Relaxed surfaces of Ga3AlP4 (P-43m)

Miller indices refer to the conventional cell with roughly a = 5.5 Å. A slab's termination, or an adsorbate's site, needn't be the most stable one. Unless it was free, the lattice is the bulk crystal's, which may come from another functional.

A (110) slab (3 Al, 9 Ga and 12 P atoms), relaxed in r2SCAN with the first 8 atoms held:
24
Lattice="5.4598 0 0 0 7.7214 0 0 0 23.5919" pbc="T T F"
Al 0 0 10.831
P 4.095 1.93 10.831
Ga 0 3.861 10.831
P 4.095 5.791 10.831
P 1.365 0 12.761
Ga 2.73 1.93 12.761
P 1.365 3.861 12.761
Ga 2.73 5.791 12.761
P 3.963 1.926 6.788
P 3.963 5.795 6.788
Ga 5.098 0 7.377
Al 5.093 3.861 7.379
Ga 2.762 1.931 8.838
Ga 2.762 5.79 8.838
P 1.391 0 8.906
P 1.393 3.861 8.9
P 4.13 1.93 14.681
P 4.13 5.791 14.681
Ga 0.034 0 14.751
Al 0.039 3.861 14.761
Ga 2.37 1.923 16.194
Ga 2.37 5.798 16.194
P 1.235 0 16.804
P 1.252 3.861 16.791

A (100) slab (3 Al, 9 Ga and 12 P atoms), relaxed in r2SCAN:
24
Lattice="5.4598 0 0 0 5.4598 0 0 0 30.3195" pbc="T T F"
Ga 2.73 0 8.058
P 4.263 1.533 8.243
P 1.197 3.926 8.243
Al 0 0 9.673
Ga 2.73 2.73 9.7
P 1.358 1.361 11.068
P 4.102 4.099 11.068
Ga 2.73 0 12.428
Ga 0 2.73 12.434
P 4.093 1.364 13.796
P 1.367 4.096 13.796
Al 0 0 15.16
Ga 2.73 2.73 15.16
P 1.364 1.367 16.523
P 4.096 4.093 16.523
Ga 2.73 0 17.885
Ga 0 2.73 17.892
P 4.099 1.358 19.251
P 1.361 4.102 19.251
Al 0 0 20.647
Ga 2.73 2.73 20.62
P 1.533 1.197 22.077
P 3.926 4.263 22.077
Ga 0 2.73 22.261

A (331) slab (9 Al, 27 Ga and 36 P atoms), relaxed in r2SCAN with the first 24 atoms held:
72
Lattice="7.7214 0 0 3.8607 16.8284 0 0 0 24.274" pbc="T T F"
P 0 0 10.728
P 3.861 0 10.728
P 1.931 8.414 10.728
P 5.791 8.414 10.728
Ga 1.93 1.329 11.041
Ga 5.791 1.329 11.041
Al 3.861 9.743 11.041
Ga 7.721 9.743 11.041
P 3.861 5.314 11.98
P 7.721 5.314 11.981
P 5.791 13.729 11.981
P 9.652 13.729 11.981
Ga 1.93 6.643 12.294
Ga 5.791 6.643 12.294
Al 3.861 15.057 12.294
Ga 7.721 15.057 12.294
P 1.93 2.214 13.233
P 5.791 2.214 13.233
P 3.861 10.628 13.233
P 7.721 10.628 13.233
Ga 3.861 3.543 13.546
Al 7.721 3.543 13.546
Ga 5.791 11.957 13.546
Ga 9.652 11.957 13.546
P 7.723 0.799 6.825
P 5.788 9.213 6.841
P 9.658 9.213 6.84
P 3.862 0.802 6.852
Ga 1.926 1.722 7.675
Ga 5.798 1.722 7.675
Ga 3.862 10.137 7.666
Al 7.723 10.141 7.664
P 7.722 6.12 8.028
P 3.862 6.142 8.097
P 5.799 14.564 8.084
P 9.645 14.563 8.083
Ga 1.922 7.399 8.397
Ga 5.801 7.4 8.397
Ga 3.861 15.824 8.4
Al 7.723 15.85 8.442
P 1.927 3.14 9.547
P 5.796 3.14 9.547
P 3.861 11.552 9.545
P 7.722 11.552 9.534
Al 3.861 4.492 9.681
Ga 7.722 4.509 9.657
Ga 5.791 12.912 9.656
Ga 9.653 12.912 9.656
P 1.931 7.612 14.513
P 5.793 7.612 14.513
P 3.862 16.024 14.509
P 7.723 16.029 14.52
Ga 1.931 0.521 14.872
Ga 5.792 0.521 14.872
Ga 3.862 8.929 14.873
Al 7.723 8.935 14.886
Ga 1.93 5.705 15.723
Ga 5.795 5.706 15.723
Ga 3.863 14.127 15.745
Al 7.724 14.087 15.684
P 7.724 4.439 15.863
P 3.863 4.463 15.888
P 5.782 12.864 15.9
P 9.667 12.864 15.9
Al 3.864 2.354 16.88
Ga 7.724 2.351 16.914
Ga 5.785 10.767 16.905
Ga 9.664 10.767 16.905
P 1.931 1.144 17.199
P 5.796 1.144 17.199
P 3.864 9.544 17.2
P 7.724 9.568 17.193

A (311) slab (7 Al, 21 Ga and 28 P atoms), relaxed in r2SCAN with the first 24 atoms held:
56
Lattice="7.7214 0 0 3.8607 12.8045 0 0 0 24.2289" pbc="T T F"
Ga 1.93 5.238 10.262
Ga 5.791 5.238 10.262
Ga 3.861 11.64 10.262
Al 7.721 11.64 10.262
P 3.861 1.164 10.674
P 7.721 1.164 10.674
P 5.791 7.566 10.674
P 9.652 7.566 10.674
Ga 1.93 1.746 11.909
Ga 5.791 1.746 11.909
Al 3.861 8.148 11.909
Ga 7.721 8.148 11.909
P 1.93 4.074 12.32
P 5.791 4.074 12.32
P 3.861 10.476 12.32
P 7.721 10.477 12.32
Ga 3.861 4.656 13.555
Al 7.721 4.656 13.555
Ga 5.791 11.058 13.555
Ga 9.652 11.058 13.555
P 1.931 0.582 13.967
P 5.791 0.582 13.967
P 3.861 6.984 13.966
P 7.721 6.984 13.966
P 1.943 1.901 7.229
P 5.769 1.884 7.197
P 3.826 8.303 7.172
P 7.745 8.317 7.204
Ga 6.999 6.19 7.442
Al 4.5 6.162 7.474
Ga 5.077 12.582 7.457
Ga 10.332 12.56 7.48
Ga 3.873 2.222 8.508
Al 7.701 2.341 8.498
Ga 9.66 8.633 8.505
Ga 5.77 8.732 8.471
P 3.838 4.585 9.06
P 7.743 4.648 9.059
P 5.806 11.031 9.061
P 9.636 10.988 9.067
Ga 7.772 0.98 15.24
Ga 5.843 7.392 15.236
Al 3.794 1.134 15.279
Ga 9.586 7.52 15.27
P 7.72 3.324 15.577
P 5.786 9.72 15.589
P 3.862 3.565 15.741
P 9.65 9.956 15.738
Ga 7.596 10.858 16.44
Ga 5.919 4.444 16.472
Ga 1.803 4.463 16.455
Al 3.989 10.849 16.469
P 3.068 0.046 17.341
P 0.793 0.055 17.369
P 6.581 6.446 17.367
P 8.853 6.46 17.359

A (110) slab (6 Al, 18 Ga and 24 P atoms), relaxed in r2SCAN:
48
Lattice="7.7214 0 0 0 10.9197 0 0 0 25.5225" pbc="T T F"
P 0 9.649 6.761
P 3.861 9.622 6.792
Ga 1.917 8.589 7.395
Ga 5.805 8.589 7.395
P 1.937 1.436 8.675
P 5.784 1.436 8.675
Ga 0 0.12 8.761
Al 3.861 0.093 8.77
P 1.925 6.735 8.865
P 5.797 6.735 8.865
Ga 0 5.571 9.371
Al 3.861 5.573 9.358
Ga 1.935 2.51 10.7
Ga 5.786 2.51 10.7
P 0 9.516 10.726
P 3.861 9.518 10.729
P 0 3.908 10.917
P 3.861 3.913 10.911
Ga 1.928 8.174 10.917
Ga 5.793 8.174 10.917
P 1.929 1.264 12.744
P 5.792 1.264 12.744
Al 0 10.806 12.698
Ga 3.861 10.812 12.702
Al 0 5.346 12.824
Ga 3.861 5.352 12.821
P 1.929 6.724 12.779
P 5.792 6.724 12.779
Ga 1.928 2.714 14.606
Ga 5.793 2.714 14.606
P 0 9.368 14.605
P 3.861 9.373 14.612
P 0 4.056 14.797
P 3.861 4.058 14.794
Ga 1.935 7.97 14.822
Ga 5.786 7.97 14.822
Ga 0 0.111 16.151
Al 3.861 0.113 16.165
P 1.925 1.275 16.657
P 5.797 1.275 16.657
Ga 0 5.58 16.762
Al 3.861 5.552 16.752
P 1.937 6.896 16.847
P 5.784 6.896 16.847
Ga 1.917 3.129 18.127
Ga 5.805 3.129 18.127
P 3.861 4.162 18.731
P 0 4.189 18.761

A (310) slab (12 Al, 36 Ga and 48 P atoms), relaxed in r2SCAN:
96
Lattice="10.9197 0 0 0 17.2655 0 0 0 24.2995" pbc="T T F"
P 4.69 4.578 7.092
P 4.691 13.205 7.095
Ga 2.18 0.582 7.628
P 1.336 2.684 7.639
P 6.319 3.096 7.613
Ga 2.162 9.221 7.623
P 1.324 11.336 7.619
P 6.304 11.705 7.6
Ga 5.191 15.117 8.247
Ga 0.463 16.198 8.25
Al 5.192 6.503 8.252
Al 0.428 7.551 8.271
P 9.431 0.067 8.51
P 9.401 8.712 8.498
Ga 2.893 4.115 8.646
P 4.197 8.594 8.626
P 4.199 17.198 8.637
Ga 2.877 12.747 8.652
Ga 7.769 4.151 9.032
Ga 7.767 12.771 9.006
Ga 10.887 10.388 9.341
Al 10.894 1.749 9.356
Al 5.486 1.8 9.476
P 1.501 5.921 9.547
Ga 5.492 10.438 9.502
P 1.509 14.565 9.55
P 6.914 6.161 9.726
P 6.915 14.776 9.725
P 9.556 3.462 10.346
P 9.546 12.094 10.333
Ga 2.809 7.73 10.448
Ga 8.33 7.921 10.405
Ga 8.332 16.546 10.401
P 4.118 3.405 10.536
P 4.113 12.044 10.539
Ga 2.808 16.362 10.468
P 1.377 0.88 11.174
P 6.83 0.919 11.237
P 1.376 9.503 11.168
Ga 0.054 5.151 11.269
P 6.83 9.555 11.257
Al 0.05 13.786 11.253
Ga 5.495 5.149 11.395
Al 5.502 13.784 11.392
Ga 8.181 2.633 12.121
P 9.623 6.907 12.101
Ga 8.178 11.277 12.125
P 9.615 15.539 12.105
Ga 2.721 2.547 12.178
P 4.155 6.906 12.195
Ga 2.718 11.168 12.175
P 4.163 15.538 12.198
Ga 0.035 0.03 12.905
Al 0.042 8.661 12.908
Ga 5.514 0.028 13.031
Al 5.509 8.659 13.047
P 1.37 12.89 13.043
P 1.37 4.261 13.063
P 6.836 4.299 13.125
P 6.836 12.942 13.132
P 9.578 1.775 13.764
Ga 8.268 6.083 13.831
P 9.573 10.401 13.76
Ga 2.872 5.899 13.898
Ga 2.871 14.524 13.894
Ga 8.269 14.715 13.851
P 4.096 1.718 13.953
P 4.086 10.351 13.966
P 1.455 7.669 14.575
P 1.454 16.284 14.573
P 6.969 7.88 14.749
Al 0.026 3.38 14.823
Ga 0.032 12.007 14.798
P 6.961 16.524 14.753
Al 5.434 3.431 14.943
Ga 5.428 12.057 14.959
Ga 2.31 1.028 15.268
Ga 2.307 9.674 15.294
Ga 8.337 9.698 15.647
Ga 8.352 1.064 15.654
P 9.658 5.247 15.663
P 9.657 13.851 15.673
P 3.971 5.112 15.789
P 3.941 13.733 15.802
Ga 5.923 6.247 16.05
Al 5.888 14.894 16.028
Al 10.652 15.942 16.048
Ga 10.65 7.328 16.052
P 0.859 2.084 16.686
P 6.795 2.496 16.66
Ga 7.64 4.597 16.671
P 0.844 10.74 16.7
P 6.784 11.109 16.681
Ga 7.622 13.225 16.677
P 10.15 0.601 17.207
P 10.151 9.24 17.204
